Relaxed crystal structures

CsZnAs (P4/nmm), relaxed in r2SCAN+rVV10:
{"group": "P4/nmm", "origin": 2, "cell": {"a": 4.365, "c": 8.663}, "sites": [["Cs", "2c", 0.25, 0.25, 0.6503], ["Zn", "2a", 0.75, 0.25, 0], ["As", "2c", 0.25, 0.25, 0.1628]]}

CsCu2As (Fd-3m), relaxed in r2SCAN+rVV10:
{"group": "Fd-3m", "origin": 2, "cell": {"a": 10.261}, "sites": [["Cs", "8b", 0.375, 0.375, 0.375], ["Cu", "16c", 0, 0, 0], ["As", "8a", 0.125, 0.125, 0.125]]}

CsCdAs (P-6m2), relaxed in r2SCAN:
{"group": "P-6m2", "cell": {"a": 4.569, "c": 5.839}, "sites": [["Cs", "1a", 0, 0, 0], ["Cd", "1d", "1/3", "2/3", 0.5], ["As", "1f", "2/3", "1/3", 0.5]]}

Cs3PdIn2As3 (P-62m), relaxed in r2SCAN+rVV10:
{"group": "P-62m", "cell": {"a": 7.737, "c": 5.822}, "sites": [["Cs", "3f", 0.6961, 0, 0], ["Pd", "1b", 0, 0, 0.5], ["In", "2d", "1/3", "2/3", 0.5], ["As", "3g", 0.3209, 0, 0.5]]}

CsZnAs (P-6m2), relaxed in r2SCAN+rVV10:
{"group": "P-6m2", "cell": {"a": 4.222, "c": 5.824}, "sites": [["Cs", "1a", 0, 0, 0], ["Zn", "1d", "1/3", "2/3", 0.5], ["As", "1f", "2/3", "1/3", 0.5]]}

CsRh2As2 (I4/mmm), relaxed in r2SCAN+rVV10:
{"group": "I4/mmm", "cell": {"a": 3.997, "c": 14.681}, "sites": [["Cs", "2a", 0, 0, 0], ["Rh", "4d", 0, 0.5, 0.25], ["As", "4e", 0, 0, 0.3429]]}

CsZnAs (P63/mmc), relaxed in r2SCAN+rVV10:
{"group": "P6_3/mmc", "cell": {"a": 4.223, "c": 23.321}, "sites": [["Cs", "2a", 0, 0, 0], ["Cs", "2b", 0, 0, 0.25], ["Zn", "4f", "1/3", "2/3", 0.1251], ["As", "4f", "1/3", "2/3", 0.6252]]}

CsZnAs (Cmcm), relaxed in r2SCAN+rVV10:
{"group": "Cmcm", "cell": {"a": 7.489, "b": 8.665, "c": 6.632}, "sites": [["Cs", "4c", 0, 0.6238, 0.25], ["Zn", "4a", 0, 0, 0], ["As", "4c", 0, 0.185, 0.25]]}
